Relaxed structures from a DFT study of the aqueous equilibrium [TiOCl2(OH)2(H2O)]²⁻ + Cl⁻ + H⁺ ⇌ [TiOCl3(OH)]²⁻ + 2 H2O

They can include metastable forms and fragments. Learned potentials proposed many of the starting structures.

A dissolved species (3 Cl, 1 H, 2 O and 1 Ti atoms, charge -2, singlet), relaxed in B3LYP-D4 in a continuum of water:
7
pbc="F F F"
Ti -0.149 0.221 -0.219
Cl 1.976 -0.928 -0.781
Cl -2.469 0.558 0.443
Cl -0.942 -0.455 -2.397
O 0.142 -0.472 1.547
O 0.379 1.788 -0.315
H 1.065 -0.712 1.72

A dissolved species (3 Cl, 3 H, 3 O and 1 Ti atoms, charge -2, singlet), relaxed in B3LYP-D4 in a continuum of water:
10
pbc="F F F"
Ti -0.426 -0.446 -0.728
Cl 1.978 0.022 -1.275
Cl -2.548 -0.325 0.502
Cl -0.816 1.957 -1.296
O 0.128 -1.92 0.333
O -0.896 -1.204 -2.119
O 0.563 0.932 1.381
H 0.44 -1.681 1.219
H 0.147 1.746 1.047
H 1.43 0.919 0.936

A dissolved species with 12 outer waters (3 Cl, 27 H, 15 O and 1 Ti atoms, charge -2, singlet), relaxed in B3LYP-D4 in a continuum of water:
46
pbc="F F F"
Ti 1.132 -1.4 -0.005
Cl 2.768 -0.795 -1.749
Cl -0.433 -1.247 1.937
Cl -0.449 0.296 -1.183
O 2.443 -2.213 1.061
O 0.479 -2.743 -0.714
O 2.009 0.79 1.064
H 3.022 -1.66 1.629
H 1.347 1.275 1.611
H 2.384 1.437 0.429
O -1.899 -3.608 -1.759
H -2.464 -2.807 -1.649
H -1.029 -3.334 -1.38
O -3.283 -1.215 -1.448
H -3.49 -1.14 -0.484
H -2.46 -0.692 -1.531
O -3.592 -0.914 1.27
H -2.641 -1.004 1.486
H -3.786 0.048 1.384
O -1.473 -3.925 -4.45
H -2.286 -4.314 -4.805
H -1.649 -3.817 -3.481
O 3.962 -0.339 2.566
H 3.699 -0.329 3.498
H 3.281 0.208 2.101
O 0.059 1.828 2.714
H -0.233 0.897 2.767
H -0.559 2.219 2.049
O 3.21 2.222 -1.005
H 4.112 2.568 -0.93
H 3.297 1.323 -1.392
O -4.109 1.797 1.462
H -4.235 2.089 2.378
H -3.238 2.178 1.189
O -1.62 2.595 0.681
H -1.305 1.861 0.111
H -1.343 3.418 0.204
O -0.626 4.73 -0.709
H -1.259 5.178 -1.291
H -0.065 4.178 -1.314
O 2.907 -4.866 1.057
H 2.758 -3.883 1.082
H 3.598 -5.025 1.716
O 0.865 3.036 -2.251
H 1.762 2.92 -1.865
H 0.432 2.181 -2.05

A dissolved species with 12 outer waters (3 Cl, 27 H, 15 O and 1 Ti atoms, charge -2, singlet), relaxed in B3LYP-D4 in a continuum of water:
46
pbc="F F F"
Ti -0.172 0.367 1.185
Cl 2.044 1.555 0.872
Cl -2.303 -0.189 2.231
Cl -1.19 2.524 0.459
O 0.756 -0.948 2.147
O -0.356 -0.447 -0.264
O 0.128 1.794 3.383
H 1.065 -0.759 3.059
H -0.743 2.148 3.685
H 0.644 2.562 3.094
O 0.754 -0.083 -2.713
H 0.345 -0.333 -1.847
H 0.621 0.898 -2.721
O 0.135 2.594 -2.496
H -0.353 2.538 -1.647
H 0.961 3.066 -2.244
O 1.444 -0.14 4.781
H 2.38 0.093 4.877
H 1.013 0.673 4.425
O -2.46 2.39 4.064
H -2.673 1.638 3.471
H -2.806 3.171 3.604
O -2.726 -0.25 -1.809
H -2.354 -0.338 -2.716
H -1.933 -0.246 -1.229
O -1.212 -3.118 -0.095
H -0.909 -2.185 -0.139
H -2.081 -3.113 -0.556
O 1.209 -4.387 -0.583
H 1.753 -3.686 -0.153
H 0.294 -4.039 -0.495
O 2.616 -2.322 0.641
H 2.834 -1.708 -0.094
H 1.956 -1.83 1.191
O 3.202 -0.407 -1.379
H 2.419 -0.352 -1.975
H 3.007 0.278 -0.708
O -1.44 -0.656 -4.26
H -1.537 0.061 -4.905
H -0.579 -0.475 -3.805
O 2.454 3.71 -1.443
H 2.316 4.61 -1.11
H 2.344 3.133 -0.657
O -3.689 -2.762 -1.351
H -3.768 -3.198 -2.213
H -3.408 -1.833 -1.559

A dissolved species with 12 outer waters (3 Cl, 25 H, 14 O and 1 Ti atoms, charge -2, singlet), relaxed in B3LYP-D4 in a continuum of water:
43
pbc="F F F"
Ti 0.477 0.276 1.429
Cl 0.63 2.018 -0.419
Cl -1.18 1.827 2.38
Cl -0.439 -1.386 2.937
O 0.725 -1.023 0.103
O 1.935 0.591 2.128
H 1.611 -1.158 -0.315
O 1.246 -3.503 -2.396
H 0.973 -3.784 -1.492
H 0.567 -2.827 -2.6
O -1.961 0.999 -2.104
H -1.612 0.077 -2.196
H -1.211 1.477 -1.698
O 2.998 -1.541 -1.37
H 2.842 -0.763 -1.953
H 2.504 -2.274 -1.802
O 2.827 2.619 3.832
H 2.566 1.871 3.253
H 2.123 3.286 3.668
O -3.43 0.852 0.226
H -2.82 1.282 0.855
H -2.954 0.902 -0.64
O 2.328 0.744 -2.818
H 1.788 1.159 -2.114
H 1.687 0.502 -3.504
O -2.395 -3.343 -0.767
H -3.112 -3.929 -1.051
H -2.769 -2.771 -0.043
O 0.208 -3.794 0.2
H -0.727 -3.804 -0.098
H 0.385 -2.835 0.337
O -3.18 -1.699 1.215
H -3.298 -0.792 0.834
H -2.378 -1.626 1.77
O -0.814 -1.487 -2.118
H -0.272 -1.273 -1.316
H -1.458 -2.149 -1.782
O 0.71 4.368 3.185
H 1.002 4.659 2.289
H 0.07 3.655 2.995
O 1.545 4.932 0.598
H 0.998 5.59 0.142
H 1.266 4.073 0.219

A dissolved species with 12 outer waters (3 Cl, 25 H, 14 O and 1 Ti atoms, charge -2, singlet), relaxed in B3LYP-D4 in a continuum of water:
43
pbc="F F F"
Ti -1.033 0.623 -1.717
Cl 0.548 1.277 -3.462
Cl -1.715 2.939 -1.692
Cl -3.11 0.167 -0.456
O -1.362 -0.953 -2.667
O 0.081 0.34 -0.497
H -0.693 -1.307 -3.301
O 0.657 -1.806 -4.374
H 0.955 -0.879 -4.335
H 1.241 -2.284 -3.732
O 0.317 0.537 2.267
H 0.758 1.415 2.322
H 0.261 0.375 1.299
O 1.37 3.148 2.031
H 1.768 2.861 1.18
H 0.468 3.464 1.79
O 3.949 -0.207 0.438
H 4.098 -0.14 1.393
H 3.452 0.612 0.199
O 1.766 -1.836 -0.197
H 2.578 -1.345 0.065
H 1.101 -1.122 -0.335
O 2.174 -3.141 -2.532
H 2.05 -2.655 -1.672
H 3.122 -3.076 -2.722
O -1.809 -2.158 1.4
H -2.539 -2.614 1.846
H -2.238 -1.411 0.936
O -1.324 -3.309 -1.166
H -1.45 -3.023 -0.238
H -1.371 -2.468 -1.676
O -2.27 1.376 2.423
H -2.606 1.081 1.552
H -1.338 1.031 2.44
O -3.536 -0.474 4.073
H -3.094 0.199 3.503
H -3.208 -1.32 3.733
O -1.278 3.814 1.419
H -1.699 3.037 1.853
H -1.379 3.62 0.466
O 2.325 1.902 -0.287
H 1.505 1.371 -0.44
H 2.508 2.342 -1.131
